Relaxed structures from a DFT study of these cases:
- bis(ethylcyclopentadienyl)ruthenium adsorbed on a full inhibitor layer of butylphosphonic acid (bound by BuPO3H2 + OH* → PC4H10O3* + H2O; 1.4 per nm²) on amorphous WO3 with 4.1 OH per nm² (a model of tungsten's native oxide)
- the reaction O-H* + Ru(EtCp)2 → O-Ru(EtCp)* + EtCpH (Ru(EtCp)2 = bis(ethylcyclopentadienyl)ruthenium) at a full inhibitor layer of butylphosphonic acid (bound by BuPO3H2 + OH* → PC4H10O3* + H2O; 1.4 per nm²) on amorphous WO3 with 4.1 OH per nm² (a model of tungsten's native oxide)
- the reaction [C4H9O3P]H* + Ru(EtCp)2 → [C4H9O3P]Ru(EtCp)* + EtCpH (Ru(EtCp)2 = bis(ethylcyclopentadienyl)ruthenium) at a full inhibitor layer of butylphosphonic acid (bound by BuPO3H2 + OH* → PC4H10O3* + H2O; 1.4 per nm²) on amorphous WO3 with 4.1 OH per nm² (a model of tungsten's native oxide)
- bis(ethylcyclopentadienyl)ruthenium adsorbed on a full inhibitor layer of butylphosphonic acid (bound by BuPO3H2 + OH* → PC4H10O3* + H2O; 1.4 per nm²), less one molecule per cell, on amorphous WO3 with 4.1 OH per nm² (a model of tungsten's native oxide)
- the reaction O-H* + Ru(EtCp)2 → O-Ru(EtCp)* + EtCpH (Ru(EtCp)2 = bis(ethylcyclopentadienyl)ruthenium) at a full inhibitor layer of butylphosphonic acid (bound by BuPO3H2 + OH* → PC4H10O3* + H2O; 1.4 per nm²), less one molecule per cell, on amorphous WO3 with 4.1 OH per nm² (a model of tungsten's native oxide)
- the reaction [C4H9O3P]H* + Ru(EtCp)2 → [C4H9O3P]Ru(EtCp)* + EtCpH (Ru(EtCp)2 = bis(ethylcyclopentadienyl)ruthenium) at a full inhibitor layer of butylphosphonic acid (bound by BuPO3H2 + OH* → PC4H10O3* + H2O; 1.4 per nm²), less one molecule per cell, on amorphous WO3 with 4.1 OH per nm² (a model of tungsten's native oxide)

They can include metastable forms and reference structures, such as a clean host or a free molecule. Learned potentials proposed many of the starting structures, and made any amorphous part.

A slab (C4H15O77PW24), relaxed in r2SCAN+rVV10 with the first 41 atoms held:
121
Lattice="13 0 0 -6.5 11.2583 0 0 0 27.5" pbc="T T F"
O 9.265 6.312 6
O 4.03 7.802 6.834
O 5.083 1.396 6.901
O 6.802 7.093 6.995
W 8.525 6.497 7.505
O 9.619 2.319 7.848
W 5.19 7.299 7.954
O -4.59 11.031 8.09
O 8.461 4.839 8.161
O -3.351 7.589 8.39
W 5.209 1.922 8.495
O -0.436 8.037 8.541
O 4.078 3.421 8.591
O 6.772 2.964 8.651
O 0 2.267 8.779
O 4.562 5.848 8.786
O 1.914 5.646 9.039
W 8.707 3.062 9.056
O 5.324 8.605 9.173
O 6.236 0.538 9.312
O -2.498 9.727 9.434
O 3.776 1.086 9.534
O 7.17 6.813 9.628
W -1.751 8.041 9.59
W 3.143 4.679 9.686
W -3.952 10.958 9.659
O -5.116 9.355 10.006
O -2.032 6.262 10.066
O 8.383 1.628 10.191
O 9.856 3.882 10.182
O 2.038 3.284 10.321
W 0.402 2.379 10.407
O 1.269 0.734 10.642
W 6.707 8.163 10.662
O -0.513 4.042 10.75
W 7.045 0.512 11.014
O 11.819 1.503 11.228
O 2.555 7.682 11.188
O 1.342 10.29 11.179
O 3.686 5.254 11.291
O -0.996 8.367 11.286
O 5.676 9.832 11.309
W -1.927 4.965 11.416
O 5.261 7.306 11.64
O 5.387 0.17 11.744
O -3.494 10.371 11.761
O 9.241 5.725 11.982
O 7.736 7.866 12.199
W 5.101 11.233 12.209
O -1.009 6.094 12.447
W 3.569 7.045 12.383
O 7.268 1.664 12.528
O 3.26 1.67 12.555
O 10.571 3.698 12.724
O 3.446 10.988 12.714
O 0.643 2.654 12.75
W 3.877 0.134 12.924
W -0.717 8.175 13.211
W 8.773 6.785 13.35
O -2.715 7.708 13.326
O 1.018 8.785 13.303
O 2.306 6.064 13.497
O 3.585 8.47 13.575
O -1.39 9.712 13.675
O 6.079 11.209 13.671
O 4.609 5.843 14.077
O 7.249 5.885 14.05
O 5.283 0.944 14.223
W 6.787 1.885 14.336
W 0.777 3.125 14.432
O 2.627 3.533 14.353
O 6.109 3.489 14.36
W 2.352 9.778 14.407
O 7.935 0.047 14.465
O 8.67 2.87 14.467
O 9.714 5.434 14.52
O -3.745 10.922 14.482
W 10.23 3.681 14.58
O -0.781 4.053 14.595
O 10.978 1.801 14.757
O -0.553 7.323 14.825
O -4.705 8.162 14.876
W 3.005 5.262 15.083
O 0.515 1.675 15.426
W 6.039 5.503 15.418
O 3.951 10.488 15.354
H -0.866 6.653 15.482
W -4.629 9.791 15.598
W 11.784 0.445 15.675
O 1.782 9.025 15.837
O 1.263 4.598 15.86
O 4.381 4.66 16.136
O 6.709 10.391 16.072
O 7.031 1.808 16.245
O 2.701 6.703 16.16
O 6.029 6.987 16.24
H 2.123 7.508 16.173
H 0.521 5.108 16.313
O 10.374 3.82 16.515
H 7.506 1.075 16.649
H 7.138 3.556 16.648
O 7.075 4.535 16.629
O -0.853 5.653 16.901
H 8.947 6.212 17.047
O -3.714 9.669 17.022
O 11.511 0.982 17.281
P -1.749 4.634 17.538
H -2.943 7.357 17.789
C -3.649 6.55 18.005
H -1.136 2.611 18.053
O -0.913 3.536 18.294
H 7.648 7.811 18.284
C -2.895 5.389 18.667
C 8.21 7.079 18.869
H 9.413 4.609 19.003
H 7.511 6.262 19.077
H -2.322 5.72 19.537
H -3.618 8.536 19.957
C -4.319 7.724 20.165
H 7.842 8.142 20.722
H -3.819 7.008 20.821

A slab (C18H33O77PRuW24), relaxed in r2SCAN+rVV10 with the first 41 atoms held:
154
Lattice="13 0 0 -6.5 11.2583 0 0 0 30" pbc="T T F"
O 9.265 6.312 6
O 4.03 7.802 6.834
O 5.083 1.396 6.901
O 6.802 7.093 6.995
W 8.525 6.497 7.505
O 9.619 2.319 7.848
W 5.19 7.299 7.954
O -4.59 11.031 8.09
O 8.461 4.839 8.161
O -3.351 7.589 8.39
W 5.209 1.922 8.495
O -0.436 8.037 8.541
O 4.078 3.421 8.591
O 6.772 2.964 8.651
O 0 2.267 8.779
O 4.562 5.848 8.786
O 1.914 5.646 9.039
W 8.707 3.062 9.056
O 5.324 8.605 9.173
O 6.236 0.538 9.312
O -2.498 9.727 9.434
O 3.776 1.086 9.534
O 7.17 6.813 9.628
W -1.751 8.041 9.59
W 3.143 4.679 9.686
W -3.952 10.958 9.659
O -5.116 9.355 10.006
O -2.032 6.262 10.066
O 8.383 1.628 10.191
O 9.856 3.882 10.182
O 2.038 3.284 10.321
W 0.402 2.379 10.408
O 1.269 0.734 10.642
W 6.707 8.163 10.662
O -0.513 4.042 10.75
W 7.045 0.512 11.014
O 11.819 1.503 11.228
O 2.555 7.682 11.188
O 1.342 10.29 11.179
O 3.686 5.254 11.291
O -0.996 8.367 11.286
O 5.671 9.842 11.29
W -1.93 4.949 11.432
O 5.27 7.313 11.636
O 5.406 0.142 11.771
O -3.48 10.385 11.775
O 9.231 5.683 12.009
O 7.743 7.872 12.204
W 5.118 11.24 12.197
O -0.992 6.102 12.413
W 3.559 7.047 12.396
O 7.254 1.714 12.495
O 3.263 1.676 12.576
O 3.446 11.031 12.705
O 0.553 2.664 12.769
O 10.651 3.727 12.79
W 3.892 0.144 12.94
W -0.712 8.195 13.177
W 8.77 6.784 13.347
O -2.712 7.705 13.26
O 1.005 8.841 13.315
O 3.632 8.539 13.511
O 2.269 6.199 13.551
O 6.133 11.234 13.629
O -1.397 9.684 13.774
O 4.568 5.945 14.139
O 7.247 5.911 14.073
O 5.313 0.965 14.227
O 2.535 3.685 14.217
W 6.81 1.922 14.311
W 2.419 9.873 14.288
O 7.979 0.137 14.428
W 0.786 3.16 14.435
O 6.117 3.522 14.35
O 8.721 2.911 14.458
O -3.708 10.935 14.501
O 9.747 5.472 14.566
W 10.269 3.731 14.667
O -0.712 4.222 14.693
H -0.647 6.165 14.655
O -0.541 7.136 14.707
O 11.099 1.897 14.819
O -4.617 8.147 14.907
W 2.918 5.4 15.192
O 4.049 10.574 15.256
O 0.618 1.669 15.423
W 5.997 5.532 15.433
W 11.899 0.468 15.643
W -4.546 9.777 15.615
O 1.953 9.146 15.791
O 6.783 10.355 16.039
O 1.395 4.43 16.066
O 7.079 1.849 16.232
O 4.35 4.728 16.17
O 2.538 6.735 16.256
O 6.082 7 16.291
H 7.748 1.246 16.57
H 7.08 3.54 16.628
O 10.307 3.794 16.593
O 7.012 4.522 16.634
H 0.725 4.591 16.783
H -1.055 9.016 16.805
H 4.273 8.413 16.885
H -0.535 6.409 17.006
O -3.619 9.686 17.044
O 11.595 0.816 17.3
H -2.932 6.85 17.425
H 8.662 5.796 17.474
Ru 1.678 8.206 17.512
C -0.511 8.538 17.608
H 2.993 10.591 17.62
C -0.229 7.164 17.706
O -0.501 4.201 17.801
C 3.835 8.562 17.862
P -1.956 3.977 17.984
C -3.599 6.302 18.097
H -0.083 11.239 18.062
C 3.209 9.753 18.269
H 11.082 1.882 18.412
H 8.109 7.977 18.405
C 0.139 9.225 18.683
O 10.689 2.694 18.822
C -2.825 5.253 18.896
C 0.584 6.943 18.881
H 5.566 7.932 18.936
C 8.692 7.29 19.023
C -0.038 10.672 18.997
C 4.477 7.945 19.078
H 0.932 5.985 19.234
H -2.195 10.567 19.209
H 4.194 6.902 19.263
H 9.489 4.71 19.549
H -2.075 5.725 19.54
H 7.06 5.957 19.537
H -3.564 7.908 19.541
C 0.793 8.211 19.478
H 0.819 11.043 19.563
C 3.386 9.904 19.71
C -1.332 10.908 19.783
H 5.037 0.711 19.999
C 7.768 6.625 20.036
C 4.097 8.868 20.202
H 2.999 10.734 20.286
H 1.388 8.404 20.358
H 7.193 7.374 20.583
H -1.316 10.365 20.73
H 8.316 6.042 20.778
C 4.449 8.592 21.622
H 5.537 8.472 21.7
H 4.044 7.608 21.896
H 4.405 10.621 22.382
C 3.975 9.645 22.613
H 2.888 9.746 22.591
H 4.266 9.381 23.63

A slab (C11H23O77PRuW24), relaxed in r2SCAN+rVV10 with the first 41 atoms held:
137
Lattice="13 0 0 -6.5 11.2583 0 0 0 30" pbc="T T F"
O 9.265 6.312 6
O 4.03 7.802 6.834
O 5.083 1.396 6.901
O 6.802 7.093 6.995
W 8.525 6.497 7.505
O 9.619 2.319 7.848
W 5.19 7.299 7.954
O -4.59 11.031 8.09
O 8.461 4.839 8.161
O -3.351 7.589 8.39
W 5.209 1.922 8.495
O -0.436 8.037 8.541
O 4.078 3.421 8.591
O 6.772 2.964 8.651
O 0 2.267 8.779
O 4.562 5.848 8.786
O 1.914 5.646 9.039
W 8.707 3.062 9.056
O 5.324 8.605 9.173
O 6.236 0.538 9.312
O -2.498 9.727 9.434
O 3.776 1.086 9.534
O 7.17 6.813 9.628
W -1.751 8.041 9.59
W 3.143 4.679 9.686
W -3.952 10.958 9.659
O -5.116 9.355 10.006
O -2.032 6.262 10.066
O 8.383 1.628 10.191
O 9.856 3.882 10.182
O 2.038 3.284 10.321
W 0.402 2.379 10.408
O 1.269 0.734 10.642
W 6.707 8.163 10.662
O -0.513 4.042 10.75
W 7.045 0.512 11.014
O 11.819 1.503 11.228
O 2.555 7.682 11.188
O 1.342 10.29 11.179
O 3.686 5.254 11.291
O -0.996 8.367 11.286
O 5.681 9.849 11.302
W -1.923 4.967 11.423
O 5.275 7.318 11.642
O 5.391 0.163 11.748
O -3.494 10.377 11.766
O 9.251 5.726 12.006
O 7.763 7.878 12.197
W 5.122 11.239 12.216
W 3.56 7.036 12.386
O 3.26 1.679 12.545
O 7.245 1.705 12.5
O -1.004 6.098 12.453
O 10.587 3.7 12.73
O 3.457 10.992 12.727
O 0.613 2.641 12.751
W 3.878 0.146 12.923
W -0.701 8.189 13.207
O 1.006 8.813 13.308
W 8.763 6.793 13.362
O -2.693 7.676 13.397
O 2.282 6.092 13.473
O 3.591 8.488 13.554
O -1.402 9.711 13.681
O 6.108 11.196 13.67
O 4.588 5.904 14.101
O 7.245 5.912 14.072
O 5.284 0.959 14.219
W 6.786 1.908 14.313
O 2.589 3.556 14.332
W 2.416 9.852 14.337
O 7.955 0.102 14.416
O 8.684 2.863 14.445
W 0.78 3.12 14.429
O 6.105 3.511 14.355
O -3.74 10.942 14.487
W 10.238 3.686 14.587
O -0.78 4.07 14.62
O 9.712 5.422 14.555
O 11.01 1.8 14.755
O -0.463 7.322 14.859
O -4.712 8.185 14.879
W 2.948 5.325 15.112
H -0.948 6.607 15.31
O 0.542 1.662 15.436
W 5.997 5.524 15.432
O 3.991 10.507 15.351
W -4.607 9.805 15.606
W 11.825 0.464 15.683
O 1.826 9.104 15.788
O 1.26 4.541 15.924
O 2.527 6.693 16.137
O 6.735 10.396 16.104
O 7.052 1.818 16.23
O 4.356 4.708 16.157
O 6.037 6.992 16.289
H 0.521 5.038 16.377
O 10.334 3.75 16.539
H 7.661 1.153 16.566
H 7.115 3.548 16.615
O 7.042 4.528 16.622
O -0.908 5.561 17.025
O -3.667 9.662 17.018
H 8.678 6.168 17.241
O 11.522 0.978 17.298
Ru 1.439 7.907 17.309
P -1.839 4.55 17.609
H -3.003 7.22 17.718
H -1.215 2.524 18.101
C -3.739 6.507 18.1
H 2.743 10.848 18.139
O -1.079 3.441 18.434
H 7.908 8.085 18.584
H 3.986 9.697 18.572
H 0.067 10.105 18.583
C -3.019 5.304 18.716
H -1.03 7.662 18.689
H 6.625 5.924 18.818
C 0.592 9.187 18.803
C 0.008 7.889 18.877
C 3.036 10.123 18.904
H 9.276 4.525 19.017
C 2.012 9.041 18.973
C 8.339 7.218 19.09
C 1.033 6.925 19.164
C 2.271 7.636 19.212
H 0.897 5.86 19.268
H 3.252 7.203 19.344
H -2.46 5.595 19.614
C 7.215 6.346 19.634
H -4.061 7.616 19.918
H 10.467 0.361 20.156
H 7.593 5.518 20.238
C 3.215 10.835 20.246
H 6.547 6.93 20.271
H 8.78 0.033 20.575
H 3.539 10.138 21.02

A slab (C18H33O77PRuW24), relaxed in r2SCAN+rVV10 with the first 41 atoms held:
154
Lattice="13 0 0 -6.5 11.2583 0 0 0 30" pbc="T T F"
O 9.265 6.312 6
O 4.03 7.802 6.834
O 5.083 1.396 6.901
O 6.802 7.093 6.995
W 8.525 6.497 7.505
O 9.619 2.319 7.848
W 5.19 7.299 7.954
O -4.59 11.031 8.09
O 8.461 4.839 8.161
O -3.351 7.589 8.39
W 5.209 1.922 8.495
O -0.436 8.037 8.541
O 4.078 3.421 8.591
O 6.772 2.964 8.651
O 0 2.267 8.779
O 4.562 5.848 8.786
O 1.914 5.646 9.039
W 8.707 3.062 9.056
O 5.324 8.605 9.173
O 6.236 0.538 9.312
O -2.498 9.727 9.434
O 3.776 1.086 9.534
O 7.17 6.813 9.628
W -1.751 8.041 9.59
W 3.143 4.679 9.686
W -3.952 10.958 9.659
O -5.116 9.355 10.006
O -2.032 6.262 10.066
O 8.383 1.628 10.191
O 9.856 3.882 10.182
O 2.038 3.284 10.321
W 0.402 2.379 10.408
O 1.269 0.734 10.642
W 6.707 8.163 10.662
O -0.513 4.042 10.75
W 7.045 0.512 11.014
O 11.819 1.503 11.228
O 2.555 7.682 11.188
O 1.342 10.29 11.179
O 3.686 5.254 11.291
O -0.996 8.367 11.286
O 5.667 9.826 11.301
W -1.927 4.961 11.429
O 5.256 7.3 11.634
O 5.391 0.182 11.751
O -3.494 10.388 11.768
O 9.229 5.722 11.987
O 7.719 7.866 12.208
W 5.093 11.228 12.199
O -1.012 6.098 12.445
W 3.573 7.042 12.374
O 7.283 1.665 12.539
O 3.273 1.69 12.56
O 3.435 10.98 12.71
O 0.657 2.644 12.755
O 10.571 3.721 12.756
W 3.879 0.148 12.93
W -0.723 8.194 13.22
O -2.727 7.729 13.289
O 1.021 8.81 13.302
W 8.779 6.787 13.352
O 2.306 6.039 13.49
O 3.578 8.453 13.575
O 6.076 11.21 13.649
O -1.398 9.732 13.689
O 4.608 5.84 14.085
O 7.241 5.9 14.068
O 5.291 0.962 14.229
W 6.798 1.895 14.339
W 0.769 3.119 14.434
O 2.623 3.518 14.4
O 6.112 3.499 14.367
W 2.351 9.787 14.395
O 7.943 0.06 14.487
O 8.677 2.897 14.521
O 9.711 5.458 14.535
O -3.744 10.95 14.491
W 10.243 3.703 14.636
O -0.759 4.078 14.577
O 10.972 1.818 14.793
O -0.592 7.336 14.802
O -4.677 8.171 14.895
W 3.001 5.266 15.072
O 3.96 10.466 15.312
O 0.495 1.668 15.427
W 6.042 5.499 15.426
H -0.935 6.716 15.568
W -4.616 9.805 15.602
W 11.774 0.438 15.682
O 1.798 9.017 15.837
O 1.251 4.608 15.887
O 4.371 4.672 16.149
O 2.686 6.713 16.145
H 2.186 7.581 16.065
O 6.718 10.383 16.06
O 7.02 1.812 16.259
H 0.528 5.17 16.254
O 6.034 6.967 16.283
O 10.496 3.863 16.53
H 7.56 1.114 16.643
H 7.133 3.536 16.636
O 7.069 4.518 16.638
O -1.094 5.968 16.763
O -3.716 9.716 17.045
H 3.332 1.851 17.155
H 8.631 6.45 17.211
O 11.456 0.847 17.3
P -1.752 4.851 17.545
H 0.927 2.155 17.671
H 0.919 6.791 17.852
H -3.082 7.441 17.863
C 3.038 2.233 18.134
H 3.143 3.32 18.107
C -3.815 6.675 18.127
O -0.757 4.04 18.346
H 3.516 5.732 18.295
H 3.412 8.244 18.325
H 1.507 0.742 18.496
C 1.61 1.836 18.464
C -3.097 5.413 18.599
H 5.038 7.643 18.622
H 9.212 4.569 18.669
H 7.714 8.099 18.754
H 3.749 1.84 18.865
H 6.632 5.804 18.869
C 0.928 6.678 18.922
C 4.03 7.689 19.031
C 3.466 6.277 19.238
C 8.231 7.235 19.182
H -1.058 2.09 19.35
H -1.204 7.136 19.462
H -2.671 5.549 19.599
C 1.061 2.38 19.726
C 7.209 6.228 19.694
C 2.054 6.365 19.709
C -0.218 6.836 19.781
Ru 0.444 4.785 20.012
H 4.071 5.729 19.965
H -4.18 7.618 20.025
H 4.055 8.245 19.972
C -0.35 2.08 20.174
H 7.688 5.4 20.222
H 6.512 6.7 20.389
H -0.386 1.078 20.633
C 1.722 3.08 20.727
H 2.784 3.283 20.766
C 1.599 6.282 21.067
C 0.201 6.602 21.118
C -0.534 3.177 21.191
C 0.744 3.536 21.689
H -1.448 3.33 21.75
H 2.231 6.054 21.914
H -0.414 6.668 22.003
H 0.967 4.01 22.634
